Relaxed structures: P2/c ScTaO4(010) on P42/mnm MnF2(100)

2 cells of ScTaO4(010) on 3 of MnF2(100), with [100] along [010]; the film is strained by +1.1% and −3.7% in the plane and +1.2% along its normal. The learned potential PET-MAD placed the film on the substrate, for up to three pairs of terminations. DFT then relaxed up to 6 Å on each side of the interface, with the rest of the substrate held and the rest of the film rigid, and the same atoms of each slab alone.

The interface (48 F, 24 Mn, 64 O, 16 Sc and 16 Ta atoms), relaxed in r2SCAN+rVV10:
168
Lattice="0 4.8354 0 -9.869 0 0 0 0 56" pbc="T T F"
F -6.579 1.47 6.877
F -3.29 1.47 6.877
F 0 1.47 6.877
Mn -8.224 2.418 7.825
Mn -4.935 2.418 7.825
Mn -1.645 2.418 7.825
F -6.579 3.366 8.773
F -3.29 3.366 8.773
F 0 3.366 8.773
F -8.224 0.948 9.295
F -4.935 0.948 9.295
F -1.645 0.948 9.295
Mn -6.579 0 10.243
Mn -3.29 0 10.243
Mn 0 0 10.243
F -8.224 3.887 11.191
F -4.935 3.887 11.191
F -1.645 3.887 11.191
F -6.579 1.47 11.713
F -3.29 1.47 11.713
F 0 1.47 11.713
Mn -8.224 2.418 12.661
Mn -4.935 2.418 12.661
Mn -1.645 2.418 12.661
F -6.579 3.366 13.609
F -3.29 3.366 13.609
F 0 3.366 13.609
F -8.224 0.948 14.13
F -4.935 0.948 14.13
F -1.645 0.948 14.13
Mn -6.579 0 15.078
Mn -3.29 0 15.078
Mn 0 0 15.078
F -8.224 3.887 16.026
F -4.935 3.887 16.026
F -1.645 3.887 16.026
F -6.579 1.47 16.548
F -3.29 1.47 16.548
F 0 1.47 16.548
Mn -8.224 2.418 17.496
Mn -4.935 2.418 17.496
Mn -1.645 2.418 17.496
F -6.579 3.366 18.444
F -3.29 3.366 18.444
F 0 3.366 18.444
F -8.224 0.948 18.966
F -4.935 0.948 18.966
F -1.645 0.948 18.966
Mn -6.579 0 19.914
Mn -3.29 0 19.914
Mn 0 0 19.914
F -8.209 3.823 20.744
F -1.697 3.775 20.734
F -4.91 3.809 20.784
F -9.858 1.377 21.515
F -6.609 1.421 21.495
F -3.304 1.385 21.471
Mn -4.917 2.414 22.341
Mn -1.689 2.388 22.299
Mn -8.189 2.613 22.382
F -0.139 3.645 22.792
F -6.423 3.643 23.034
F -3.281 3.436 23.316
F -8.276 1.215 23.877
F -1.753 1.04 24.001
F -4.893 1.102 24.003
Mn -9.867 0.025 24.395
Mn -6.728 0.122 24.665
F -8.3 3.637 24.72
Mn -3.323 4.761 24.916
F -1.238 3.55 25.373
F -5.201 4.054 25.657
O -7.433 0.031 26.908
O -9.366 2.214 27.019
O -2.738 4.745 26.95
O -4.488 2.133 27.069
Sc -1.076 3.455 27.416
Sc -5.949 3.499 27.514
Ta -8.442 1.067 28.117
Ta -3.547 1.06 28.206
O -1.966 2.141 28.627
O -0.146 4.795 28.576
O -6.902 2.161 28.673
O -5.076 4.762 28.738
O -9.349 2.1 29.815
O -7.567 4.818 29.802
O -2.601 4.807 29.815
O -4.434 2.103 29.86
Ta -6.018 1.05 30.317
Ta -1.045 1.056 30.281
Sc -8.467 3.469 31.056
Sc -3.535 3.483 31.07
O -1.836 2.313 31.438
O -0.282 4.623 31.443
O -6.788 2.318 31.474
O -5.228 4.629 31.48
O -9.242 2.32 32.748
O -4.308 2.32 32.748
O -7.692 4.626 32.749
O -2.757 4.626 32.749
Sc -6.001 3.472 33.132
Sc -1.066 3.472 33.132
Ta -8.467 1.055 33.918
Ta -3.533 1.055 33.918
O -6.892 2.118 34.391
O -1.958 2.118 34.391
O -5.105 4.827 34.39
O -0.171 4.827 34.39
O -9.36 2.117 35.554
O -4.426 2.117 35.554
O -7.572 4.826 35.553
O -2.638 4.826 35.553
Ta -6 1.056 36.026
Ta -1.066 1.056 36.026
Sc -8.468 3.473 36.812
Sc -3.534 3.473 36.812
O -6.776 2.321 37.195
O -1.841 2.321 37.195
O -5.224 4.624 37.194
O -0.289 4.624 37.194
O -9.242 2.32 38.494
O -4.308 2.32 38.494
O -7.692 4.626 38.495
O -2.757 4.626 38.495
Sc -6.001 3.472 38.877
Sc -1.066 3.472 38.877
Ta -8.467 1.055 39.664
Ta -3.533 1.055 39.664
O -6.892 2.118 40.136
O -1.958 2.118 40.136
O -5.105 4.827 40.136
O -0.171 4.827 40.136
O -9.36 2.117 41.299
O -4.426 2.117 41.299
O -7.572 4.826 41.299
O -2.638 4.826 41.299
Ta -6 1.056 41.772
Ta -1.066 1.056 41.772
Sc -8.468 3.473 42.558
Sc -3.534 3.473 42.558
O -6.776 2.321 42.941
O -1.841 2.321 42.941
O -5.224 4.624 42.939
O -0.289 4.624 42.939
O -9.252 2.319 44.217
O -4.317 2.319 44.217
O -7.684 4.626 44.219
O -2.75 4.626 44.219
Sc -6.001 3.472 44.634
Sc -1.066 3.472 44.634
Ta -8.468 1.055 45.366
Ta -3.534 1.055 45.366
O -6.922 2.126 45.875
O -1.988 2.126 45.875
O -5.083 4.824 45.874
O -0.148 4.824 45.874
O -9.405 2.145 47.008
O -4.47 2.145 47.008
O -7.535 4.804 47.012
O -2.601 4.804 47.012
Ta -6.001 1.056 47.575
Ta -1.067 1.056 47.575
Sc -8.468 3.472 48.096
Sc -3.534 3.472 48.096
O -6.955 2.218 48.678
O -2.021 2.218 48.678
O -5.043 4.733 48.677
O -0.109 4.733 48.677

The strained slab of P2/c ScTaO4(010) alone (64 O, 16 Sc and 16 Ta atoms), relaxed in r2SCAN+rVV10:
96
Lattice="0 4.8354 0 -9.869 0 0 0 0 35.84" pbc="T T F"
O -7.501 0.221 7.086
O -2.566 0.221 7.086
O -9.394 2.545 7.086
O -4.46 2.545 7.086
Sc -5.981 3.8 7.645
Sc -1.046 3.8 7.645
Ta -8.448 1.383 8.189
Ta -3.513 1.383 8.189
O -5.053 0.291 8.745
O -0.118 0.291 8.745
O -6.908 2.475 8.746
O -1.974 2.475 8.746
O -7.536 0.318 9.891
O -2.601 0.318 9.891
O -9.361 2.447 9.891
O -4.427 2.447 9.891
Ta -5.981 1.381 10.389
Ta -1.046 1.381 10.389
Sc -8.448 3.799 11.131
Sc -3.513 3.799 11.131
O -5.199 0.116 11.539
O -0.265 0.116 11.539
O -6.763 2.647 11.54
O -1.828 2.647 11.54
O -7.672 0.116 12.824
O -2.738 0.116 12.824
O -9.223 2.646 12.823
O -4.289 2.646 12.823
Sc -5.981 3.798 13.207
Sc -1.047 3.798 13.207
Ta -8.448 1.381 13.993
Ta -3.513 1.381 13.993
O -5.086 0.318 14.465
O -0.151 0.318 14.465
O -6.873 2.444 14.466
O -1.938 2.444 14.466
O -7.553 0.316 15.628
O -2.619 0.316 15.628
O -9.341 2.443 15.629
O -4.406 2.443 15.629
Ta -5.981 1.381 16.102
Ta -1.046 1.381 16.102
Sc -8.449 3.798 16.887
Sc -3.514 3.798 16.887
O -5.205 0.114 17.269
O -0.27 0.114 17.269
O -6.756 2.647 17.27
O -1.822 2.647 17.27
O -7.672 0.116 18.57
O -2.738 0.116 18.57
O -9.223 2.646 18.569
O -4.289 2.646 18.569
Sc -5.981 3.798 18.952
Sc -1.047 3.798 18.952
Ta -8.448 1.381 19.739
Ta -3.513 1.381 19.739
O -5.086 0.318 20.21
O -0.151 0.318 20.21
O -6.873 2.444 20.212
O -1.938 2.444 20.212
O -7.553 0.316 21.374
O -2.619 0.316 21.374
O -9.341 2.443 21.374
O -4.406 2.443 21.374
Ta -5.981 1.381 21.847
Ta -1.046 1.381 21.847
Sc -8.449 3.798 22.633
Sc -3.514 3.798 22.633
O -5.205 0.114 23.014
O -0.27 0.114 23.014
O -6.756 2.647 23.015
O -1.822 2.647 23.015
O -7.665 0.117 24.294
O -2.73 0.117 24.294
O -9.232 2.645 24.292
O -4.298 2.645 24.292
Sc -5.981 3.798 24.709
Sc -1.047 3.798 24.709
Ta -8.449 1.381 25.441
Ta -3.514 1.381 25.441
O -5.064 0.314 25.949
O -0.129 0.314 25.949
O -6.903 2.452 25.95
O -1.968 2.452 25.95
O -7.516 0.295 27.087
O -2.581 0.295 27.087
O -9.386 2.471 27.083
O -4.451 2.471 27.083
Ta -5.982 1.382 27.65
Ta -1.047 1.382 27.65
Sc -8.449 3.798 28.171
Sc -3.514 3.798 28.171
O -5.024 0.223 28.752
O -0.089 0.223 28.752
O -6.936 2.544 28.753
O -2.001 2.544 28.753
